Relaxed surfaces of Hf7RbN8 (R-3m)

Miller indices refer to the conventional cell with roughly a = 3.2 Å, c = 68.2 Å. A slab's termination, or an adsorbate's site, needn't be the most stable one. Unless it was free, the lattice is the bulk crystal's, which may come from another functional.

A (0001) slab (14 Hf, 16 N and 2 Rb atoms), relaxed in r2SCAN:
32
Lattice="3.2093 0 0 0 5.5587 0 0 0 38.5455" pbc="T T F"
Rb 0 5.486 8.01
N 1.605 0.906 10.253
N 0 3.731 10.299
Hf 0 1.865 11.153
Hf 1.605 4.628 11.229
N 0 0.009 12.704
N 1.605 2.772 12.689
Hf 1.605 0.93 13.994
Hf 0 3.703 14.004
N 0 1.854 15.216
N 1.605 4.634 15.215
Hf 0 0.001 16.605
Hf 1.605 2.78 16.606
N 0 1.853 18.01
N 1.605 4.633 18.01
Hf 1.605 0.926 19.273
Hf 0 3.706 19.273
N 0 -0.001 20.536
N 1.605 2.779 20.535
Hf 0 1.852 21.94
Hf 1.605 4.632 21.939
N 1.605 2.778 23.331
N 0 5.558 23.33
Hf 0 3.708 24.542
Hf 1.605 0.923 24.551
N 0 1.844 25.842
N 1.605 4.64 25.856
Hf 1.605 2.783 27.317
Hf 0 5.546 27.393
N 0 3.681 28.246
N 1.605 0.947 28.292
Rb 0 1.925 30.535

A (01-18) slab (28 Hf, 32 N and 4 Rb atoms), relaxed in r2SCAN:
64
Lattice="3.2093 0 0 0 23.8276 0 0 0 29.0029" pbc="T T F"
Hf 0 16.627 8.259
N 1.605 15.086 8.437
Hf 0 13.665 9.037
N 1.605 12.142 9.322
N 1.605 17.758 9.34
Rb 0 6.591 9.775
Hf 0 10.59 9.88
N 1.605 9.26 10.19
N 1.605 4.177 10.692
Hf 1.605 15.814 10.698
Hf 0 18.539 10.666
N 0 14.218 11.075
Hf 0 3.094 11.283
Hf 1.605 12.722 11.576
N 1.605 19.542 11.83
N 1.605 1.316 11.852
N 0 11.133 11.909
N 0 16.873 11.963
Hf 1.605 9.468 12.319
Hf 0 23.771 12.403
N 1.605 22.283 12.749
N 0 8.285 12.932
Rb 1.605 5.872 13.007
Hf 0 20.656 13.09
Hf 1.605 17.801 13.249
Hf 0 14.941 13.278
N 0 3.441 13.35
N 1.605 13.365 13.721
Hf 1.605 2.276 13.982
Hf 0 11.852 14.056
N 0 0.575 14.401
N 0 18.722 14.445
N 1.605 10.285 14.602
N 1.605 15.965 14.558
Hf 1.605 22.836 14.947
Hf 0 8.584 15.021
N 0 21.323 15.282
N 1.605 7.419 15.653
Hf 1.605 19.746 15.725
Hf 0 16.886 15.754
Hf 1.605 14.031 15.913
Rb 0 4.988 15.996
N 1.605 2.574 16.071
N 0 12.404 16.254
Hf 1.605 10.916 16.6
Hf 0 1.391 16.684
N 1.605 17.814 17.04
N 1.605 23.554 17.093
N 0 9.543 17.151
N 0 15.145 17.173
Hf 0 21.965 17.427
Hf 1.605 7.766 17.72
N 1.605 20.47 17.928
N 0 6.682 18.311
Hf 1.605 16.148 18.337
Hf 0 18.873 18.305
N 0 1.599 18.813
Hf 1.605 0.27 19.123
Rb 1.605 4.268 19.228
N 0 16.929 19.663
N 0 22.545 19.681
Hf 1.605 21.022 19.966
N 0 19.601 20.566
Hf 1.605 18.06 20.744

A (0 1 -1 11) slab (35 Hf, 40 N and 5 Rb atoms), relaxed in r2SCAN with the first 35 atoms held:
80
Lattice="3.2093 0 0 1.6047 24.833 0 0 0 30.1837" pbc="T T F"
Hf 1.605 13.177 12.217
N 3.209 11.597 12.521
Hf 1.605 9.894 12.771
N 3.209 3.671 13.018
N 3.209 17.218 13.019
Rb 1.605 6.143 13.115
N 3.209 8.615 13.212
N 1.605 19.901 13.211
Hf 1.605 2.392 13.459
N 3.209 0.689 13.708
Hf 3.209 23.942 14.013
Hf 3.209 15.181 14.134
N 1.605 13.533 14.409
Hf 1.605 17.989 14.382
N 1.605 22.445 14.356
Hf 3.209 20.798 14.63
Hf 3.209 12.037 14.751
N 1.605 10.456 15.056
Hf 3.209 8.754 15.306
N 1.605 2.53 15.553
Rb 3.209 5.003 15.649
N 1.605 16.077 15.554
N 1.605 7.475 15.746
N 3.209 18.761 15.745
Hf 3.209 1.252 15.993
N 3.209 24.382 16.243
Hf 1.605 22.801 16.548
Hf 1.605 14.04 16.669
N 3.209 12.393 16.943
Hf 3.209 16.849 16.917
N 3.209 21.305 16.89
Hf 1.605 19.657 17.165
Hf 1.605 10.896 17.286
N 3.209 9.316 17.59
Hf 1.605 7.613 17.84
N 3.209 19.238 8.301
Hf 3.209 17.385 9.233
N 1.605 15.814 9.269
Hf 1.605 20.054 9.321
Hf 3.209 14.357 9.78
Rb 3.209 7.278 9.963
N 1.605 12.804 9.956
Hf 3.209 11.208 10.406
N 1.605 4.775 10.517
N 1.605 18.327 10.533
N 1.605 9.888 10.612
N 3.209 20.978 10.712
Hf 3.209 3.618 10.937
N 1.605 1.738 11.239
Hf 3.209 0.306 11.605
Hf 1.605 16.312 11.66
N 3.209 23.621 11.807
N 3.209 14.688 11.874
Hf 3.209 19.133 11.905
Hf 1.605 21.973 12.039
N 3.209 1.398 18.102
N 3.209 14.94 18.054
N 3.209 6.348 18.311
N 1.605 17.575 18.27
Rb 1.605 3.816 18.395
Hf 1.605 0.174 18.595
N 1.605 23.27 18.801
Hf 3.209 12.817 19.092
Hf 3.209 21.657 19.062
N 1.605 20.144 19.393
N 1.605 11.259 19.545
Hf 1.605 15.656 19.483
Hf 3.209 18.509 19.623
Hf 3.209 9.73 19.694
N 1.605 8.275 20.066
Hf 3.209 6.44 20.397
N 1.605 0.149 20.719
N 3.209 16.484 20.785
N 1.605 5.278 20.852
Hf 1.605 23.626 20.907
N 3.209 22.059 21.331
Rb 3.209 2.81 21.523
Hf 1.605 20.496 21.48
Hf 1.605 17.491 21.975
N 3.209 19.039 21.959

A (0 1 -1 11) slab (35 Hf, 40 N and 5 Rb atoms), relaxed in r2SCAN with the first 43 atoms held:
80
Lattice="3.2093 0 0 1.6047 24.833 0 0 0 31.6029" pbc="T T F"
Hf 1.605 23.803 12.343
N 3.209 22.101 12.593
Hf 1.605 20.52 12.898
Hf 1.605 11.759 13.019
N 3.209 19.023 13.24
N 3.209 10.112 13.294
Hf 3.209 14.568 13.267
Hf 1.605 17.376 13.515
Hf 1.605 8.615 13.636
N 3.209 7.034 13.941
Hf 1.605 5.332 14.19
N 3.209 12.656 14.438
N 1.605 23.942 14.438
Rb 1.605 1.581 14.534
N 3.209 4.053 14.631
N 1.605 15.339 14.63
Hf 3.209 22.663 14.878
N 1.605 20.96 15.128
Hf 3.209 19.38 15.433
Hf 3.209 10.619 15.554
N 1.605 8.971 15.828
Hf 1.605 13.427 15.801
N 1.605 17.883 15.775
Hf 3.209 16.235 16.049
Hf 3.209 7.474 16.17
N 1.605 5.894 16.475
Hf 3.209 4.191 16.725
N 1.605 11.515 16.973
N 3.209 22.801 16.972
Rb 3.209 0.44 17.069
N 1.605 2.912 17.165
N 3.209 14.198 17.165
Hf 1.605 21.522 17.413
N 3.209 19.819 17.662
Hf 1.605 18.239 17.967
Hf 1.605 9.478 18.088
Hf 3.209 12.286 18.336
N 3.209 16.742 18.309
N 3.209 7.83 18.363
Hf 1.605 15.095 18.584
Hf 1.605 6.334 18.705
N 3.209 4.753 19.01
Hf 1.605 3.051 19.259
Rb 1.605 4.631 7.939
N 3.209 12.438 8.239
Hf 1.605 13.983 8.222
Hf 1.605 10.958 8.691
N 3.209 9.421 8.859
Hf 1.605 7.872 9.264
N 3.209 6.5 9.435
N 3.209 14.994 9.417
Hf 3.209 12.907 10.559
N 1.605 11.289 10.785
Hf 1.605 15.632 10.81
Hf 3.209 9.777 11.126
Rb 3.209 2.465 11.304
N 1.605 8.173 11.382
Hf 3.209 6.385 11.564
N 1.605 0.146 11.913
N 1.605 13.824 11.919
N 1.605 5.201 12.075
N 3.209 16.443 12.119
N 3.209 10.417 19.491
N 1.605 21.668 19.506
N 3.209 1.878 19.717
N 1.605 13.039 19.687
Hf 3.209 20.49 20.018
N 1.605 18.683 20.218
Hf 3.209 17.083 20.478
Rb 3.209 24.35 20.461
Hf 1.605 11.231 20.797
N 1.605 15.584 20.827
Hf 3.209 13.964 21.05
N 3.209 20.33 22.087
N 3.209 11.879 22.187
Hf 1.605 19.077 22.329
N 3.209 17.45 22.737
Hf 1.605 15.912 22.917
Hf 1.605 12.882 23.386
N 3.209 14.442 23.368

A (0 1 -1 11) slab (49 Hf, 56 N and 7 Rb atoms), relaxed in r2SCAN with the first 43 atoms held:
112
Lattice="3.2093 0 0 1.6047 24.833 0 0 0 36.672" pbc="T T F"
Hf 3.209 22.663 14.878
N 1.605 20.96 15.128
Hf 3.209 19.38 15.433
Hf 3.209 10.619 15.554
N 1.605 8.971 15.828
Hf 1.605 13.427 15.801
N 1.605 17.883 15.775
Hf 3.209 16.235 16.049
Hf 3.209 7.474 16.17
N 1.605 5.894 16.475
Hf 3.209 4.191 16.725
N 1.605 11.515 16.973
N 3.209 22.801 16.972
Rb 3.209 0.44 17.069
N 1.605 2.912 17.165
N 3.209 14.198 17.165
Hf 1.605 21.522 17.413
N 3.209 19.819 17.662
Hf 1.605 18.239 17.967
Hf 1.605 9.478 18.088
Hf 3.209 12.286 18.336
N 3.209 16.742 18.309
N 3.209 7.83 18.363
Hf 1.605 15.095 18.584
Hf 1.605 6.334 18.705
N 3.209 4.753 19.01
Hf 1.605 3.051 19.259
N 3.209 10.374 19.507
N 1.605 21.66 19.507
Rb 3.209 24.133 19.603
N 3.209 1.772 19.7
N 1.605 13.058 19.699
Hf 3.209 20.381 19.947
N 1.605 18.679 20.197
Hf 3.209 17.098 20.502
Hf 3.209 8.337 20.623
N 1.605 15.602 20.844
N 1.605 6.69 20.897
Hf 1.605 11.146 20.871
Hf 3.209 13.954 21.118
Hf 3.209 5.193 21.24
N 1.605 3.613 21.544
Hf 3.209 1.91 21.794
Rb 1.605 4.756 7.714
N 3.209 12.45 8.29
Hf 1.605 13.989 8.281
Hf 1.605 10.973 8.735
N 3.209 9.442 8.876
Hf 1.605 7.894 9.26
N 3.209 6.51 9.391
N 3.209 14.989 9.477
Hf 3.209 12.901 10.623
N 1.605 11.29 10.835
Hf 1.605 15.606 10.872
Rb 3.209 2.391 10.974
Hf 3.209 9.77 11.157
N 1.605 8.137 11.379
Hf 3.209 6.357 11.5
N 1.605 0.106 11.836
N 1.605 5.148 12.012
N 1.605 13.816 11.992
N 3.209 16.449 12.157
Hf 1.605 23.8 12.312
N 3.209 21.977 12.648
Hf 1.605 20.558 13.028
Hf 1.605 11.753 13.082
N 3.209 19.054 13.234
N 3.209 10.099 13.35
Hf 3.209 14.568 13.361
Hf 1.605 17.422 13.485
Hf 1.605 8.557 13.59
N 3.209 7 13.909
Hf 1.605 5.279 14.1
Rb 1.605 1.661 14.255
N 1.605 23.923 14.396
N 3.209 12.64 14.485
N 3.209 4.076 14.636
N 1.605 15.367 14.669
N 1.605 9.208 22.006
N 3.209 20.506 22.026
N 3.209 11.94 22.193
N 1.605 0.643 22.282
Rb 1.605 22.909 22.422
Hf 1.605 19.302 22.546
N 3.209 17.575 22.753
Hf 1.605 16.018 23.062
Hf 1.605 7.156 23.195
Hf 3.209 10.008 23.31
N 3.209 14.489 23.33
N 3.209 5.517 23.442
Hf 1.605 4.007 23.646
Hf 1.605 12.831 23.594
N 3.209 2.583 24.03
Hf 1.605 0.742 24.368
N 3.209 8.135 24.527
N 1.605 19.455 24.624
N 1.605 10.775 24.684
N 1.605 24.433 24.858
Hf 3.209 18.235 25.122
N 1.605 16.452 25.282
Hf 3.209 14.823 25.515
Rb 3.209 22.034 25.743
Hf 1.605 8.988 25.808
N 1.605 13.317 25.844
Hf 3.209 11.704 26.057
N 3.209 9.621 27.199
N 3.209 18.068 27.179
Hf 1.605 16.795 27.394
N 3.209 15.175 27.787
Hf 1.605 13.637 27.94
Hf 1.605 10.615 28.399
N 3.209 12.169 28.387

A (01-15) slab (28 Hf, 32 N and 4 Rb atoms), relaxed in r2SCAN with the first 25 atoms held:
64
Lattice="3.2093 0 0 1.6047 23.1145 0 0 0 28.7668" pbc="T T F"
N 3.209 6.618 12.108
Hf 3.209 0.009 12.648
N 1.605 13.685 12.608
Hf 1.605 5.466 12.819
Hf 3.209 20.329 13.022
Hf 3.209 12.078 13.225
N 3.209 3.86 13.436
Hf 1.605 17.535 13.396
N 1.605 10.927 13.935
N 3.209 15.988 14.025
Hf 1.605 2.385 14.079
N 1.605 21.381 14.183
Rb 3.209 8.494 14.383
N 3.209 18.721 14.584
N 3.209 1 14.742
Hf 1.605 14.603 14.687
N 1.605 6.061 14.831
N 3.209 13.128 15.331
Hf 3.209 22.567 15.371
Hf 3.209 4.909 15.541
Hf 1.605 19.772 15.745
Hf 1.605 11.521 15.948
Hf 3.209 16.978 16.119
N 1.605 3.303 16.159
N 3.209 10.37 16.658
Hf 1.605 18.641 8.23
N 3.209 17.126 8.587
N 3.209 19.887 9.172
N 1.605 6.861 9.361
Hf 1.605 15.792 9.351
N 3.209 14.335 9.856
Hf 3.209 5.97 10.058
Hf 1.605 20.812 10.394
Hf 1.605 12.874 10.638
Hf 3.209 18.107 10.743
N 1.605 4.215 10.84
Rb 1.605 9.119 10.893
N 3.209 11.654 11.129
N 1.605 16.572 11.317
Hf 3.209 2.992 11.484
N 3.209 21.905 11.484
N 1.605 19.297 11.875
Hf 3.209 15.18 12.006
N 1.605 1.541 12.065
N 1.605 15.43 16.741
Hf 3.209 1.813 16.764
N 3.209 20.809 16.891
Hf 3.209 14.016 17.263
N 1.605 18.198 17.286
N 1.605 0.42 17.448
N 3.209 5.363 17.626
Rb 1.605 7.833 17.638
N 1.605 12.703 17.946
Hf 1.605 21.999 18.023
Hf 1.605 4.141 18.152
Hf 3.209 19.295 18.373
Hf 3.209 11.057 18.658
N 3.209 2.665 18.89
Hf 1.605 1.21 19.41
N 1.605 10.177 19.549
N 1.605 20.224 19.596
N 1.605 22.988 20.175
Hf 3.209 21.473 20.537
Rb 3.209 8.997 21.525

A (01-15) slab (42 Hf, 48 N and 6 Rb atoms), relaxed in r2SCAN with the first 25 atoms held:
96
Lattice="3.2093 0 0 1.6047 23.1145 0 0 0 34.2128" pbc="T T F"
N 1.605 6.061 14.831
N 3.209 13.128 15.331
Hf 3.209 22.567 15.371
Hf 3.209 4.909 15.541
Hf 1.605 19.772 15.745
Hf 1.605 11.521 15.948
Hf 3.209 16.978 16.119
N 1.605 3.303 16.159
N 3.209 10.37 16.658
N 1.605 15.431 16.748
Hf 3.209 1.828 16.802
N 3.209 20.824 16.906
Rb 1.605 7.937 17.106
N 1.605 18.164 17.307
Hf 3.209 14.046 17.41
N 1.605 0.443 17.465
N 3.209 5.504 17.554
N 1.605 12.571 18.054
Hf 1.605 22.01 18.094
Hf 1.605 4.352 18.264
Hf 3.209 19.215 18.468
Hf 3.209 10.964 18.671
Hf 1.605 16.421 18.842
N 3.209 2.746 18.881
N 1.605 9.813 19.381
Hf 1.605 18.666 8.271
N 3.209 17.16 8.62
N 1.605 6.784 9.242
N 3.209 19.902 9.22
Hf 1.605 15.82 9.379
N 3.209 14.352 9.855
Hf 3.209 5.903 9.959
Hf 1.605 20.813 10.444
Rb 1.605 9.16 10.516
Hf 1.605 12.92 10.611
N 1.605 4.225 10.848
Hf 3.209 18.12 10.793
N 3.209 11.65 11.08
N 1.605 16.604 11.356
Hf 3.209 2.991 11.518
N 3.209 21.91 11.52
N 1.605 19.314 11.931
N 3.209 6.596 11.997
Hf 3.209 15.203 12.004
N 1.605 1.549 12.07
Hf 3.209 0.015 12.621
N 1.605 13.682 12.6
Hf 1.605 5.552 12.742
Hf 3.209 20.344 13.106
Hf 3.209 12.034 13.161
N 3.209 3.835 13.442
Hf 1.605 17.551 13.455
N 1.605 10.955 13.914
Hf 1.605 2.345 14.127
Rb 3.209 8.551 14.08
N 3.209 16.003 14.068
N 1.605 21.407 14.21
N 3.209 18.717 14.628
Hf 1.605 14.579 14.671
N 3.209 0.982 14.76
Hf 1.605 1.294 19.538
N 3.209 14.894 19.451
N 1.605 20.275 19.584
N 3.209 17.579 20.004
Rb 3.209 7.322 20.071
Hf 1.605 13.522 20.089
N 1.605 22.989 20.141
N 1.605 4.935 20.3
N 3.209 12.004 20.788
Hf 3.209 21.443 20.759
Hf 3.209 3.834 21.042
Hf 1.605 18.647 21.106
Hf 1.605 10.351 21.439
N 1.605 2.203 21.624
Hf 3.209 15.85 21.595
Hf 3.209 0.688 22.202
N 1.605 14.315 22.175
N 3.209 9.278 22.259
N 3.209 19.684 22.279
Hf 3.209 12.907 22.69
N 1.605 17.082 22.694
N 3.209 22.402 22.856
N 3.209 4.258 23.11
Rb 1.605 6.716 23.434
N 1.605 11.61 23.4
Hf 1.605 20.88 23.416
Hf 1.605 2.997 23.621
Hf 3.209 18.186 23.766
Hf 3.209 10.037 24.216
N 3.209 1.54 24.332
Hf 1.605 0.074 24.83
N 1.605 19.099 24.99
N 1.605 9.201 25.152
N 1.605 21.847 25.584
Hf 3.209 20.341 25.939
Rb 3.209 8.174 27.221
